Relaxed structures from a DFT study of Pd on Rh's site at the 1/2⟨110⟩ edge dislocation in Rh (Fm-3m)

They can include metastable forms and reference structures, such as a clean host or a free molecule. Learned potentials proposed many of the starting structures, and made any amorphous part.

The defect in the perfect supercell (PdRh287), relaxed in PBEsol with the first 48 atoms held:
288
Lattice="21.3903 0 0 10.6951 19.6482 0 0 0 9.2623" pbc="T T T"
Rh 5.348 6.549 0
Rh 8.021 6.549 0
Rh 10.695 6.549 0
Rh 13.369 6.549 0
Rh 9.358 2.183 0.772
Rh 17.38 8.733 0.772
Rh 20.053 8.733 0.772
Rh 22.727 8.733 0.772
Rh 20.053 15.282 0.772
Rh 8.021 4.366 1.544
Rh 10.695 4.366 1.544
Rh 18.717 10.916 1.544
Rh 21.39 10.916 1.544
Rh 9.358 0 2.316
Rh 6.685 6.549 2.316
Rh 9.358 6.549 2.316
Rh 12.032 6.549 2.316
Rh 20.053 13.099 2.316
Rh 16.043 8.733 3.087
Rh 18.717 8.733 3.087
Rh 21.39 8.733 3.087
Rh 24.064 8.733 3.087
Rh 9.358 4.366 3.859
Rh 20.053 10.916 3.859
Rh 5.348 6.549 4.631
Rh 8.021 6.549 4.631
Rh 10.695 6.549 4.631
Rh 13.369 6.549 4.631
Rh 9.358 2.183 5.403
Rh 17.38 8.733 5.403
Rh 20.053 8.733 5.403
Rh 22.727 8.733 5.403
Rh 20.053 15.282 5.403
Rh 8.021 4.366 6.175
Rh 10.695 4.366 6.175
Rh 18.717 10.916 6.175
Rh 21.39 10.916 6.175
Rh 9.358 0 6.947
Rh 6.685 6.549 6.947
Rh 9.358 6.549 6.947
Rh 12.032 6.549 6.947
Rh 20.053 13.099 6.947
Rh 16.043 8.733 7.719
Rh 18.717 8.733 7.719
Rh 21.39 8.733 7.719
Rh 24.064 8.733 7.719
Rh 9.358 4.366 8.49
Rh 20.053 10.916 8.49
Rh 0.01 0.017 0.004
Rh 2.676 0.001 0
Rh 5.349 0.001 0
Rh 8.021 -0.001 0
Rh 10.694 0 0
Rh 13.367 0.001 0
Rh 16.039 0.001 0
Rh 18.707 0.016 0.004
Rh 16.042 6.55 0
Rh 24.064 6.55 0
Rh 18.716 6.55 -0.001
Rh 21.39 6.55 -0.001
Rh 8.021 13.095 0
Rh 10.696 13.096 0
Rh 13.37 13.098 0
Rh 16.043 13.099 0
Rh 18.717 13.099 0
Rh 21.39 13.099 0
Rh 24.064 13.099 0
Rh 26.737 13.098 0
Rh 1.337 2.183 0.771
Rh 4.012 2.184 0.772
Rh 6.684 2.183 0.772
Rh 12.032 2.183 0.772
Rh 14.704 2.184 0.772
Rh 17.38 2.183 0.771
Rh 20.053 2.187 0.771
Rh 6.684 8.732 0.772
Rh 9.358 8.732 0.772
Rh 12.032 8.732 0.772
Rh 14.706 8.732 0.772
Rh 25.401 8.733 0.772
Rh 9.358 15.267 0.782
Rh 12.03 15.284 0.769
Rh 14.706 15.282 0.772
Rh 17.38 15.282 0.772
Rh 22.726 15.282 0.772
Rh 25.4 15.281 0.772
Rh 28.077 15.284 0.77
Rh 2.673 4.365 1.542
Rh 5.347 4.367 1.544
Rh 13.369 4.367 1.544
Rh 16.044 4.365 1.542
Rh 18.716 4.369 1.544
Rh 21.39 4.369 1.544
Rh 8.021 10.914 1.544
Rh 10.695 10.914 1.544
Rh 13.369 10.915 1.543
Rh 16.043 10.916 1.544
Rh 24.064 10.916 1.544
Rh 26.738 10.915 1.544
Rh 13.371 17.466 1.546
Rh 16.044 17.465 1.544
Rh 18.716 17.465 1.544
Rh 21.39 17.465 1.543
Rh 24.062 17.465 1.544
Rh 26.736 17.466 1.547
Rh 10.705 17.465 1.558
Rh 29.402 17.465 1.557
Rh 1.34 0.002 2.315
Rh 4.012 0.001 2.315
Rh 6.685 0 2.316
Rh 12.031 0 2.316
Rh 14.704 0.001 2.315
Rh 17.377 0.002 2.316
Rh 20.053 -0.002 2.31
Rh 17.379 6.55 2.315
Rh 22.728 6.55 2.315
Rh 4.011 6.551 2.316
Rh 14.705 6.55 2.316
Rh 20.053 6.551 2.315
Rh 9.358 13.099 2.315
Rh 12.033 13.098 2.315
Rh 14.706 13.099 2.315
Rh 17.38 13.099 2.315
Rh 22.727 13.099 2.315
Rh 25.4 13.098 2.316
Rh 28.074 13.098 2.316
Rh 2.675 2.184 3.088
Rh 5.348 2.184 3.087
Rh 8.021 2.183 3.087
Rh 10.695 2.183 3.087
Rh 13.368 2.183 3.087
Rh 16.042 2.184 3.088
Rh 18.716 2.185 3.086
Rh 21.391 2.185 3.086
Rh 5.348 8.733 3.088
Rh 8.021 8.732 3.088
Rh 10.695 8.732 3.088
Rh 13.369 8.733 3.088
Rh 10.696 15.28 3.089
Rh 13.37 15.281 3.086
Rh 16.043 15.282 3.087
Rh 18.717 15.282 3.087
Rh 21.39 15.282 3.087
Rh 24.063 15.281 3.087
Rh 26.736 15.281 3.087
Rh 29.411 15.28 3.089
Rh 4.011 4.367 3.858
Rh 6.684 4.366 3.859
Rh 12.032 4.366 3.859
Rh 14.706 4.367 3.859
Rh 17.379 4.368 3.859
Rh 20.053 4.365 3.86
Rh 22.728 4.368 3.859
Rh 6.684 10.914 3.859
Rh 9.358 10.917 3.858
Rh 12.032 10.914 3.859
Rh 14.706 10.915 3.859
Rh 17.38 10.916 3.859
Rh 22.727 10.916 3.859
Rh 25.401 10.915 3.86
Rh 12.032 17.465 3.858
Rh 14.708 17.465 3.858
Rh 17.38 17.465 3.859
Rh 20.053 17.465 3.859
Rh 22.727 17.465 3.859
Rh 25.398 17.465 3.859
Rh 28.075 17.465 3.858
Rh 30.748 17.465 3.858
Rh 0 0.003 4.628
Rh 2.675 0.002 4.631
Rh 5.348 0.001 4.631
Rh 8.021 0 4.631
Rh 10.694 0 4.631
Rh 13.368 0.001 4.631
Rh 16.041 0.001 4.631
Rh 18.716 0.002 4.628
Rh 16.043 6.55 4.63
Rh 18.717 6.55 4.63
Rh 24.064 6.55 4.63
Rh 21.39 6.55 4.63
Rh 8.021 13.097 4.631
Rh 10.695 13.097 4.631
Rh 13.37 13.098 4.63
Rh 16.043 13.099 4.631
Rh 18.716 13.099 4.631
Rh 21.39 13.099 4.631
Rh 24.063 13.098 4.631
Rh 26.736 13.098 4.63
Rh 1.338 2.184 5.402
Rh 4.011 2.184 5.402
Rh 6.684 2.183 5.403
Rh 12.031 2.183 5.403
Rh 14.705 2.183 5.402
Rh 17.378 2.184 5.402
Rh 20.053 2.184 5.402
Rh 6.684 8.732 5.403
Rh 9.358 8.731 5.404
Rh 12.032 8.732 5.403
Rh 14.706 8.732 5.403
Rh 25.4 8.732 5.403
Rh 9.358 15.284 5.407
Rh 12.035 15.28 5.401
Rh 14.707 15.281 5.402
Rh 17.38 15.282 5.403
Rh 22.726 15.282 5.403
Rh 25.399 15.281 5.402
Rh 28.072 15.28 5.402
Rh 2.674 4.367 6.174
Rh 5.347 4.366 6.175
Rh 13.369 4.366 6.174
Rh 16.042 4.367 6.175
Rh 18.716 4.368 6.174
Rh 21.39 4.368 6.174
Rh 8.021 10.914 6.174
Rh 10.695 10.914 6.174
Rh 13.368 10.917 6.176
Rh 16.043 10.915 6.175
Rh 24.064 10.915 6.175
Rh 26.739 10.917 6.176
Rh 10.705 17.466 6.159
Rh 13.371 17.465 6.17
Rh 16.044 17.465 6.173
Rh 18.717 17.465 6.175
Rh 21.39 17.465 6.175
Rh 24.063 17.465 6.174
Rh 26.736 17.465 6.171
Rh 29.402 17.466 6.159
Rh 1.334 -0.002 6.947
Rh 4.011 0.001 6.946
Rh 6.685 0 6.946
Rh 12.031 0 6.947
Rh 14.705 0 6.946
Rh 17.382 -0.002 6.948
Rh 20.053 0.016 6.935
Rh 4.011 6.55 6.947
Rh 14.706 6.55 6.947
Rh 17.379 6.55 6.946
Rh 20.053 6.55 6.946
Rh 22.727 6.55 6.946
Rh 9.358 13.095 6.946
Rh 12.032 13.099 6.947
Rh 14.707 13.098 6.946
Rh 17.38 13.099 6.946
Rh 22.727 13.099 6.947
Rh 25.399 13.098 6.946
Rh 28.075 13.099 6.947
Rh 2.674 2.184 7.717
Rh 5.348 2.183 7.718
Rh 8.021 2.183 7.719
Rh 10.695 2.183 7.719
Rh 13.368 2.183 7.718
Rh 16.042 2.184 7.718
Rh 18.716 2.187 7.717
Rh 21.391 2.187 7.717
Rh 5.347 8.732 7.718
Rh 8.021 8.732 7.719
Rh 10.695 8.732 7.719
Rh 13.369 8.732 7.718
Rh 10.705 15.267 7.713
Rh 13.372 15.281 7.717
Rh 16.044 15.281 7.718
Rh 18.717 15.282 7.719
Rh 21.39 15.283 7.719
Rh 24.063 15.281 7.718
Rh 26.735 15.281 7.718
Rh 29.402 15.266 7.713
Rh 4.011 4.367 8.49
Rh 6.684 4.366 8.49
Rh 12.032 4.366 8.49
Rh 14.705 4.367 8.49
Rh 17.379 4.368 8.489
Rh 20.053 4.368 8.49
Rh 22.728 4.368 8.49
Rh 6.684 10.914 8.491
Rh 9.358 10.914 8.49
Rh 12.033 10.914 8.49
Rh 14.706 10.915 8.491
Rh 17.38 10.916 8.49
Rh 22.727 10.916 8.491
Rh 25.401 10.915 8.491
Rh 12.051 17.465 8.489
Rh 14.707 17.465 8.489
Rh 17.377 17.465 8.49
Rh 20.053 17.465 8.49
Rh 22.729 17.465 8.49
Rh 25.4 17.465 8.49
Rh 28.055 17.465 8.49
Pd 30.748 17.466 8.489
